Relaxed surfaces of Ta17Se3S4 (P4/nmm)

Miller indices refer to the conventional cell with roughly a = 3.3 Å, c = 76.9 Å. A slab's termination, or an adsorbate's site, needn't be the most stable one. Unless it was free, the lattice is the bulk crystal's, which may come from another functional.

A (116) slab (40 S, 30 Se and 170 Ta atoms), relaxed in r2SCAN+rVV10 with the first 96 atoms held:
240
Lattice="4.7048 0 0 0 78.3702 0 0 0 27.7679" pbc="T T F"
S 2.352 13.425 11.613
Ta 0 0.901 11.711
Se 0 26.823 11.675
Ta 2.352 39.812 11.661
Ta 0 52.979 11.681
Ta 2.352 66.099 11.691
Ta 2.352 2.521 12.008
Ta 0 41.489 11.968
Ta 2.352 54.619 11.981
Ta 0 67.765 11.996
Se 0 15.964 12.078
S 2.352 29.363 12.14
Se 0 3.735 12.23
Ta 2.352 43.004 12.246
S 2.352 68.71 12.169
Ta 2.352 17.178 12.3
Ta 0 30.31 12.313
Ta 0 56.183 12.267
Ta 0 18.798 12.597
Ta 2.352 31.977 12.618
Ta 0 44.671 12.551
Ta 2.352 57.803 12.564
Se 0 71.246 12.634
S 2.352 6.271 12.695
S 2.352 45.618 12.724
Se 0 59.017 12.786
Ta 0 7.216 12.868
Ta 2.352 20.362 12.883
Ta 0 33.492 12.896
Ta 2.352 72.46 12.856
Ta 2.352 8.882 13.173
Ta 0 22.002 13.183
Ta 2.352 35.169 13.203
Se 0 48.158 13.189
Ta 0 74.08 13.152
S 2.352 61.556 13.251
Ta 0 10.391 13.449
S 0 36.117 13.376
Ta 2.352 49.371 13.411
Ta 0 62.5 13.424
Ta 2.352 75.644 13.439
Ta 2.352 23.566 13.47
Ta 0 50.992 13.708
Ta 2.352 64.167 13.729
Ta 0 77.283 13.739
Ta 2.352 12.057 13.754
Ta 0 25.186 13.766
S 2.352 38.441 13.802
S 0 13.002 13.927
Ta 2.352 0.477 14.025
Se 2.352 26.4 13.989
Ta 0 39.388 13.975
Ta 2.352 52.556 13.995
Ta 0 65.675 14.005
Ta 0 2.097 14.322
Ta 2.352 41.066 14.282
Ta 0 54.195 14.295
Ta 2.352 67.342 14.31
Se 2.352 15.54 14.392
Se 2.352 3.311 14.544
S 0 28.939 14.454
S 0 68.286 14.483
Ta 0 16.754 14.614
Ta 2.352 29.886 14.627
Ta 0 42.58 14.56
Ta 2.352 55.76 14.581
Ta 2.352 18.374 14.911
Ta 0 31.553 14.932
Ta 2.352 44.248 14.865
Ta 0 57.379 14.878
Se 2.352 70.822 14.948
S 0 5.847 15.009
S 0 45.194 15.038
Se 2.352 58.594 15.1
Ta 2.352 6.792 15.182
Ta 0 19.938 15.197
Ta 2.352 33.068 15.209
Ta 0 72.036 15.17
Ta 0 8.458 15.487
Ta 2.352 21.578 15.497
Ta 0 34.745 15.517
Se 2.352 47.734 15.503
Ta 2.352 73.656 15.466
S 0 61.132 15.565
S 2.352 35.693 15.69
Ta 0 48.947 15.725
Ta 2.352 62.076 15.738
Ta 2.352 9.967 15.763
Ta 0 23.142 15.784
Ta 0 75.22 15.753
Ta 2.352 50.568 16.022
Ta 0 63.743 16.043
Ta 0 11.634 16.068
Ta 2.352 24.763 16.08
S 0 38.017 16.116
Ta 2.352 76.86 16.053
Se 0 17.345 7.06
Se 0 72.619 7.615
Ta 2.352 18.205 7.833
S 2.352 7.392 7.92
Ta 0 19.788 8.066
Se 0 49.506 8.166
Ta 0 8.121 8.448
Ta 2.352 21.167 8.425
Ta 2.352 73.482 8.386
S 2.352 62.667 8.474
Ta 2.352 9.788 8.604
Ta 0 75.063 8.615
Ta 0 22.838 8.726
Ta 0 11.122 8.846
Se 2.352 26.919 8.849
Ta 2.352 24.258 8.885
Ta 2.352 50.379 8.929
S 0 13.598 8.996
S 2.352 39.596 9.029
Ta 0 63.401 9
Ta 2.352 76.447 8.968
Ta 0 51.966 9.129
Ta 2.352 65.068 9.145
Ta 0 25.815 9.245
Ta 2.352 12.762 9.25
Ta 0 78.114 9.25
Ta 2.352 1.165 9.417
Se 2.352 3.816 9.407
Ta 0 66.401 9.391
Ta 2.352 53.36 9.492
Ta 0 40.317 9.553
S 0 68.874 9.56
Se 2.352 16.343 9.69
S 0 30.107 9.672
Ta 2.352 41.994 9.684
Ta 0 2.743 9.787
Ta 0 55.039 9.783
Ta 2.352 68.046 9.802
Ta 0 17.579 9.908
Ta 0 43.331 9.926
Ta 2.352 56.469 9.946
Se 2.352 59.119 9.973
S 0 45.799 10.118
Ta 2.352 30.84 10.168
Se 2.352 71.624 10.245
Ta 2.352 19.202 10.328
Ta 0 32.508 10.334
Ta 0 58.037 10.345
S 0 6.59 10.408
Ta 2.352 44.966 10.358
Ta 2.352 7.593 10.543
Ta 0 72.86 10.463
Ta 0 20.797 10.649
Ta 2.352 33.84 10.584
S 2.352 36.309 10.761
Se 2.352 48.538 10.805
Ta 0 9.262 10.887
Ta 2.352 22.387 10.937
Ta 2.352 74.486 10.879
Ta 0 35.485 11.011
Ta 0 49.775 11.013
S 0 61.872 10.964
Ta 2.352 62.875 11.095
Ta 2.352 10.815 11.156
Ta 0 23.982 11.209
Ta 0 76.079 11.196
Ta 0 12.501 11.425
Ta 2.352 25.651 11.394
Ta 2.352 51.399 11.416
Ta 0 64.542 11.437
S 0 38.772 11.5
Ta 2.352 77.666 11.479
S 2.352 12.64 16.217
Ta 0 0.07 16.317
Ta 2.352 38.941 16.302
Ta 0 52.173 16.254
Ta 2.352 65.299 16.297
Se 0 25.986 16.366
Ta 2.352 53.76 16.537
Ta 0 40.633 16.571
Ta 0 66.967 16.639
Ta 2.352 1.695 16.72
S 2.352 28.464 16.719
Ta 2.352 16.518 16.835
Ta 2.352 42.189 16.842
S 2.352 67.969 16.771
Se 0 2.931 16.928
Ta 0 29.425 16.936
Ta 0 55.353 16.854
Se 0 15.436 17.209
Ta 0 18.084 17.231
Ta 2.352 31.116 17.205
Ta 0 43.858 17.181
S 2.352 44.861 17.328
Ta 2.352 56.979 17.27
Ta 0 6.484 17.375
Ta 2.352 19.516 17.396
Ta 2.352 71.802 17.389
Ta 0 32.682 17.486
Se 0 58.215 17.489
S 2.352 5.65 17.609
Ta 0 21.187 17.703
Ta 2.352 8.117 17.809
Ta 2.352 34.362 17.846
Se 0 70.721 17.76
Ta 0 73.371 17.788
Ta 2.352 48.726 17.946
Ta 0 61.796 17.932
S 0 35.393 17.989
Ta 2.352 74.8 17.951
Ta 0 9.445 18.053
Ta 2.352 22.585 18.055
Ta 2.352 11.113 18.188
S 2.352 60.967 18.174
Ta 0 76.479 18.241
Ta 0 24.179 18.253
Se 0 47.652 18.327
Ta 0 50.303 18.316
Ta 2.352 63.44 18.343
Ta 0 38.659 18.477
Ta 2.352 51.725 18.483
Ta 0 64.774 18.589
Ta 2.352 77.873 18.605
S 0 11.85 18.694
S 2.352 37.835 18.742
Ta 2.352 66.44 18.734
Ta 0 1.09 18.804
Ta 0 53.391 18.766
Ta 2.352 40.312 18.872
Se 2.352 25.064 18.988
Ta 2.352 29.182 19.088
Ta 0 41.648 19.121
Ta 2.352 54.776 19.119
S 0 28.329 19.341
Ta 2.352 43.315 19.28
Ta 0 56.357 19.348
S 0 67.174 19.26
Ta 0 30.812 19.511
Se 2.352 1.963 19.567
Ta 2.352 32.158 19.759
S 0 44.046 19.806
Ta 0 33.833 19.919
Se 2.352 57.22 20.119
S 2.352 34.539 20.477

A (115) slab (40 S, 30 Se and 170 Ta atoms), relaxed in r2SCAN+rVV10 with the first 98 atoms held:
240
Lattice="4.7048 0 0 2.3524 77.9809 0 0 0 27.9719" pbc="T T F"
S 2.352 28.906 11.609
S 2.352 45.172 11.712
Ta 4.705 29.858 11.755
S 2.352 61.118 11.765
Ta 4.705 76.853 11.786
Se 4.705 15.511 11.945
Ta 4.705 62.067 11.91
Ta 4.705 0.444 12.026
Ta 2.352 31.534 12.01
Ta 2.352 16.731 12.131
Se 4.705 47.724 12.101
Ta 4.705 33.056 12.243
Ta 2.352 63.742 12.165
Ta 2.352 2.072 12.274
Ta 2.352 48.943 12.287
Ta 4.705 18.359 12.38
Ta 4.705 65.258 12.397
Se 4.705 3.292 12.461
Ta 2.352 34.741 12.5
Ta 4.705 50.572 12.535
Ta 2.352 19.931 12.62
S 4.705 35.694 12.645
Ta 2.352 66.933 12.652
S 2.352 5.841 12.849
Ta 2.352 52.144 12.775
S 4.705 67.882 12.797
Ta 4.705 21.579 12.871
Ta 4.705 6.79 12.994
S 2.352 38.029 13.001
Ta 4.705 53.792 13.027
Ta 2.352 23.151 13.111
Ta 4.705 38.982 13.147
Ta 2.352 8.465 13.25
Se 2.352 70.431 13.186
Ta 2.352 55.364 13.267
Ta 4.705 24.78 13.359
Ta 2.352 40.667 13.404
Ta 4.705 71.651 13.372
Ta 4.705 9.981 13.481
Se 2.352 25.999 13.545
Ta 4.705 56.992 13.515
Ta 4.705 42.19 13.636
Ta 2.352 73.279 13.62
Ta 2.352 11.656 13.737
Se 2.352 58.212 13.701
S 4.705 12.605 13.882
S 4.705 28.551 13.935
Ta 2.352 43.865 13.892
Ta 4.705 74.851 13.86
S 4.705 44.817 14.037
Ta 2.352 29.503 14.08
S 4.705 60.763 14.09
Ta 2.352 76.498 14.112
Ta 2.352 61.712 14.235
Se 2.352 15.156 14.271
Ta 4.705 31.179 14.336
Ta 2.352 0.09 14.351
Se 2.352 47.369 14.426
Ta 4.705 16.377 14.457
Ta 4.705 63.387 14.491
Ta 4.705 1.718 14.6
Ta 2.352 32.701 14.568
Ta 4.705 48.588 14.612
Ta 2.352 18.004 14.705
Ta 2.352 64.903 14.722
Se 2.352 2.938 14.786
Ta 4.705 34.387 14.825
Ta 4.705 19.577 14.945
Ta 2.352 50.217 14.861
S 2.352 35.339 14.97
Ta 4.705 66.578 14.978
Ta 4.705 51.789 15.101
S 2.352 67.527 15.122
S 4.705 5.486 15.175
Ta 2.352 21.224 15.197
Ta 2.352 6.435 15.32
S 4.705 37.675 15.327
Ta 4.705 22.796 15.436
Ta 2.352 53.437 15.352
Ta 2.352 38.627 15.472
Se 4.705 70.076 15.511
Ta 4.705 8.11 15.575
Ta 4.705 55.009 15.592
Ta 2.352 24.425 15.685
Ta 4.705 40.313 15.729
Ta 2.352 71.296 15.697
Ta 2.352 9.626 15.807
Ta 2.352 56.637 15.84
Se 4.705 25.644 15.871
Ta 4.705 72.924 15.946
Ta 2.352 41.835 15.962
Se 4.705 57.857 16.027
Ta 4.705 11.301 16.062
S 2.352 12.251 16.207
Ta 4.705 43.51 16.217
Ta 2.352 74.496 16.186
S 2.352 28.197 16.26
S 2.352 44.462 16.362
Se 4.705 48.966 7.046
Ta 2.352 49.849 7.793
S 2.352 6.867 8.038
Ta 4.705 51.438 7.98
Se 2.352 71.659 8.132
S 2.352 39.006 8.182
Ta 2.352 52.827 8.299
Se 2.352 58.583 8.522
Ta 4.705 7.603 8.554
Ta 4.705 54.507 8.552
Ta 2.352 9.275 8.669
Ta 4.705 39.732 8.716
Ta 2.352 55.93 8.667
Ta 2.352 41.41 8.821
Ta 4.705 10.62 8.881
Ta 4.705 72.548 8.872
S 4.705 13.107 8.991
Ta 4.705 42.759 9.021
Ta 4.705 57.501 8.964
Ta 2.352 74.137 9.049
S 4.705 29.594 9.122
S 4.705 45.239 9.088
Ta 2.352 12.26 9.261
Se 2.352 16.321 9.261
S 4.705 61.781 9.269
Ta 4.705 75.53 9.348
Ta 2.352 44.413 9.374
Se 2.352 3.316 9.644
Ta 2.352 30.349 9.6
Ta 2.352 77.211 9.584
Ta 2.352 0.666 9.697
Ta 4.705 32.014 9.709
Se 2.352 48.039 9.701
Ta 2.352 62.522 9.746
Ta 2.352 33.35 9.925
Ta 4.705 49.279 9.886
Ta 4.705 64.195 9.862
Ta 4.705 17.237 9.959
S 2.352 35.822 10.028
Ta 4.705 2.242 10.05
Ta 2.352 18.842 10.093
Ta 2.352 65.527 10.064
S 2.352 67.999 10.193
Ta 4.705 35.009 10.298
Ta 2.352 50.914 10.256
Ta 4.705 20.252 10.401
Ta 4.705 52.52 10.531
Ta 4.705 67.172 10.451
S 4.705 6.117 10.551
Ta 2.352 7.12 10.661
Ta 2.352 21.934 10.661
Se 4.705 26.024 10.729
S 4.705 38.238 10.695
Ta 4.705 23.372 10.783
Ta 2.352 39.276 10.803
Ta 2.352 54.119 10.774
Se 4.705 70.749 10.788
Ta 4.705 8.798 10.959
Ta 4.705 55.73 10.994
Ta 2.352 71.989 10.971
Ta 2.352 24.948 11.133
Ta 4.705 40.97 11.114
Ta 2.352 57.406 11.127
Ta 2.352 10.367 11.196
Ta 2.352 42.539 11.338
Se 4.705 58.631 11.328
Ta 4.705 73.63 11.331
Ta 4.705 12.065 11.414
S 2.352 13.031 11.612
Ta 4.705 44.232 11.556
Ta 2.352 75.233 11.595
Ta 4.705 29.136 16.416
S 2.352 60.337 16.36
Ta 4.705 76.116 16.377
Se 4.705 14.737 16.644
Ta 2.352 30.829 16.634
Ta 4.705 61.303 16.558
Ta 2.352 77.719 16.641
Ta 2.352 15.962 16.844
Ta 2.352 48.42 16.839
Ta 2.352 63.002 16.776
Ta 4.705 32.398 16.858
Ta 2.352 1.379 17.001
Ta 4.705 17.638 16.978
Ta 4.705 64.57 17.013
Se 4.705 2.62 17.184
Ta 2.352 19.249 17.198
Ta 2.352 34.092 17.169
Se 4.705 47.344 17.243
Ta 4.705 49.996 17.189
S 4.705 35.131 17.277
Ta 2.352 51.434 17.311
Ta 2.352 66.248 17.311
Ta 4.705 20.849 17.44
S 4.705 67.251 17.421
Ta 4.705 6.196 17.521
Ta 4.705 53.117 17.57
Ta 2.352 22.454 17.716
Ta 4.705 38.359 17.674
S 2.352 5.369 17.779
Ta 2.352 7.841 17.907
S 2.352 37.546 17.944
Ta 2.352 54.527 17.879
Ta 4.705 71.127 17.922
Ta 2.352 40.019 18.047
Ta 4.705 56.131 18.013
Ta 4.705 9.174 18.11
Ta 4.705 24.089 18.085
Ta 2.352 10.846 18.226
Se 2.352 25.33 18.271
Ta 4.705 41.355 18.263
Se 2.352 70.053 18.328
Ta 2.352 72.702 18.275
Ta 2.352 43.019 18.372
Ta 4.705 74.138 18.387
Ta 2.352 28.955 18.598
Ta 2.352 75.819 18.624
S 4.705 11.588 18.703
Se 2.352 57.047 18.711
Ta 2.352 61.108 18.711
S 4.705 43.775 18.849
S 4.705 28.13 18.884
Ta 4.705 77.213 18.923
Ta 4.705 15.867 19.008
Ta 4.705 30.609 18.951
S 4.705 60.261 18.981
Ta 4.705 0.821 19.1
Ta 4.705 62.748 19.091
Ta 2.352 31.958 19.15
Ta 2.352 17.438 19.305
Ta 4.705 33.637 19.255
Ta 2.352 64.093 19.303
Se 2.352 14.785 19.45
Ta 4.705 18.861 19.42
Ta 4.705 65.766 19.417
Ta 2.352 20.541 19.673
Se 2.352 1.709 19.84
S 2.352 34.362 19.789
S 2.352 66.501 19.933
Ta 4.705 21.931 19.992
Ta 2.352 23.519 20.179
Se 4.705 24.402 20.926

A (114) slab (40 S, 30 Se and 170 Ta atoms), relaxed in r2SCAN+rVV10 with the first 96 atoms held:
240
Lattice="4.7048 0 0 0 77.6609 0 0 0 27.0002" pbc="T T F"
Ta 0 0.115 11.266
Ta 2.352 19.611 11.276
S 0 39.291 11.308
Ta 2.352 58.26 11.254
Ta 2.352 40.247 11.425
Se 0 59.485 11.403
Ta 2.352 1.693 11.459
Ta 0 21.189 11.469
Ta 0 41.939 11.631
Ta 0 3.328 11.658
Ta 2.352 22.844 11.671
S 2.352 62.046 11.716
Se 2.352 4.553 11.808
Ta 2.352 43.468 11.818
Ta 0 63 11.832
Ta 0 24.422 11.863
Ta 0 45.15 12.023
Ta 2.352 64.681 12.038
S 0 7.112 12.12
Ta 2.352 26.058 12.063
S 2.352 46.106 12.14
Ta 2.352 8.065 12.236
Se 0 27.282 12.212
Ta 0 66.204 12.223
Ta 0 9.747 12.442
Ta 2.352 67.886 12.429
S 2.352 29.845 12.525
Se 0 48.669 12.453
S 0 68.839 12.545
Ta 2.352 11.269 12.628
Ta 0 30.8 12.642
Ta 2.352 49.893 12.602
Ta 0 12.951 12.833
Ta 2.352 32.483 12.847
Ta 0 51.529 12.802
S 2.352 13.904 12.949
Se 2.352 71.398 12.857
Ta 0 34.011 13.034
Ta 2.352 53.107 12.995
Ta 0 72.623 13.007
Ta 2.352 35.704 13.24
Ta 0 54.762 13.197
Ta 2.352 74.258 13.206
Se 0 16.466 13.262
Ta 2.352 17.691 13.411
S 0 36.66 13.357
Ta 2.352 56.34 13.389
Ta 0 75.836 13.399
Ta 0 19.326 13.611
S 2.352 39.006 13.643
Ta 0 57.975 13.589
Ta 2.352 77.491 13.601
Se 2.352 59.2 13.738
Ta 0 1.408 13.794
Ta 2.352 20.904 13.804
Ta 0 39.962 13.76
Ta 2.352 3.043 13.993
Ta 0 22.559 14.006
Ta 2.352 41.654 13.967
Se 0 4.268 14.143
S 0 61.761 14.051
Ta 2.352 24.137 14.198
Ta 0 43.183 14.153
Ta 2.352 62.715 14.167
Ta 0 25.773 14.398
Ta 2.352 44.865 14.358
Ta 0 64.396 14.373
S 2.352 6.827 14.455
Se 2.352 26.997 14.547
S 0 45.821 14.475
Ta 0 7.78 14.572
Ta 2.352 65.919 14.558
Ta 2.352 9.462 14.777
Se 2.352 48.384 14.788
Ta 0 67.601 14.764
S 0 29.56 14.86
Ta 0 49.608 14.937
S 2.352 68.554 14.88
Ta 0 10.984 14.963
Ta 2.352 30.515 14.977
Ta 2.352 51.244 15.137
Ta 2.352 12.666 15.168
Ta 0 32.198 15.182
Se 0 71.113 15.192
S 0 13.619 15.284
Ta 0 52.822 15.33
Ta 2.352 72.338 15.342
Ta 2.352 33.726 15.369
Ta 2.352 54.477 15.532
Ta 0 73.973 15.541
Se 2.352 16.181 15.597
Ta 0 35.419 15.575
Ta 0 17.406 15.746
S 2.352 36.375 15.692
Ta 0 56.055 15.724
Ta 2.352 75.551 15.734
S 0 7.992 7.281
Se 0 49.736 7.361
S 2.352 30.771 7.687
Ta 2.352 8.743 7.774
Ta 0 10.418 7.839
Se 2.352 72.474 7.769
Ta 2.352 11.769 8.01
S 2.352 14.256 8.038
Ta 2.352 50.643 8.081
Se 0 17.496 8.165
Ta 0 31.52 8.186
Ta 0 52.235 8.219
Ta 0 13.42 8.339
Ta 2.352 33.196 8.255
Ta 0 34.551 8.433
S 0 37.043 8.442
Ta 2.352 53.636 8.494
Ta 0 73.385 8.482
Se 2.352 59.392 8.605
Ta 2.352 74.978 8.612
Ta 0 55.319 8.694
Ta 2.352 36.21 8.762
S 2.352 39.878 8.777
Ta 2.352 56.741 8.774
Ta 2.352 18.428 8.863
Ta 0 76.379 8.868
Se 0 4.492 8.993
Ta 0 20.027 8.972
Ta 0 58.319 9.049
Ta 2.352 0.406 9.054
Ta 0 1.845 9.124
Ta 2.352 21.444 9.243
Ta 0 40.624 9.249
S 0 62.628 9.204
Ta 2.352 42.306 9.323
Ta 2.352 3.43 9.43
Se 2.352 27.22 9.397
Ta 0 23.135 9.45
Ta 2.352 24.572 9.528
Ta 0 43.65 9.478
S 0 46.126 9.533
Ta 2.352 63.389 9.656
Ta 0 65.062 9.721
S 2.352 7.319 9.815
Ta 0 26.159 9.832
Ta 2.352 45.307 9.818
Ta 0 8.324 9.894
Ta 2.352 66.401 9.883
S 2.352 68.876 9.939
Se 2.352 48.9 10.047
Ta 2.352 10.01 10.142
S 0 30.074 10.215
Ta 0 50.145 10.189
Ta 0 68.057 10.221
Ta 0 11.585 10.331
Ta 2.352 31.08 10.305
Ta 2.352 13.294 10.497
Ta 2.352 51.792 10.512
Se 0 71.644 10.452
Ta 0 32.767 10.552
Ta 2.352 72.89 10.596
S 0 14.259 10.666
Ta 2.352 34.347 10.745
Ta 0 53.401 10.737
Se 2.352 16.728 10.859
Ta 0 36.065 10.908
Ta 2.352 55 10.931
Ta 0 74.54 10.908
Ta 0 17.955 10.994
S 2.352 37.056 11.083
Ta 0 56.608 11.108
Ta 2.352 76.151 11.124
Ta 2.352 19.058 15.892
S 0 38.61 15.917
Ta 0 77.176 15.876
Ta 2.352 57.711 16.007
Ta 2.352 1.125 16.092
Ta 0 20.666 16.07
Ta 2.352 39.6 16.092
Se 0 58.938 16.142
Ta 2.352 22.265 16.263
Ta 0 41.319 16.255
S 2.352 61.407 16.334
Ta 0 2.776 16.404
Ta 2.352 42.899 16.448
Se 2.352 4.022 16.548
Ta 0 23.874 16.488
Ta 0 62.372 16.503
Ta 0 44.586 16.695
Ta 2.352 64.08 16.669
Ta 2.352 7.609 16.779
Ta 2.352 25.52 16.811
S 2.352 45.592 16.785
Ta 0 65.656 16.858
Se 0 26.766 16.953
S 0 6.789 17.061
Ta 0 9.265 17.117
Ta 2.352 67.342 17.106
Ta 0 30.359 17.182
Ta 2.352 49.506 17.169
S 0 68.347 17.185
Ta 2.352 10.604 17.279
Ta 0 12.277 17.344
S 2.352 29.54 17.468
Ta 2.352 32.016 17.523
Ta 0 51.094 17.472
Ta 2.352 52.531 17.55
Se 0 48.445 17.603
Ta 0 72.235 17.571
Ta 0 33.36 17.677
S 2.352 13.038 17.796
Ta 2.352 35.042 17.751
Ta 0 54.222 17.757
Ta 2.352 73.821 17.876
Ta 0 75.26 17.946
Ta 2.352 17.347 17.952
Ta 2.352 55.639 18.028
Se 2.352 71.174 18.007
Ta 0 57.237 18.137
Ta 2.352 76.948 18.132
Ta 0 18.925 18.226
S 0 35.787 18.223
Ta 0 39.456 18.238
Ta 2.352 20.346 18.306
Ta 0 0.688 18.388
Se 0 16.274 18.395
Ta 2.352 2.281 18.518
Ta 0 22.029 18.506
S 2.352 38.623 18.558
Ta 2.352 41.114 18.567
Ta 0 42.47 18.746
Ta 2.352 62.245 18.661
Ta 2.352 23.431 18.782
Ta 2.352 44.145 18.815
Se 2.352 58.17 18.836
Ta 0 25.023 18.92
S 0 61.409 18.962
Ta 0 63.897 18.991
Se 0 3.192 19.231
Ta 2.352 65.248 19.161
Ta 0 66.922 19.226
S 0 44.895 19.313
Se 2.352 25.93 19.639
S 2.352 67.674 19.72
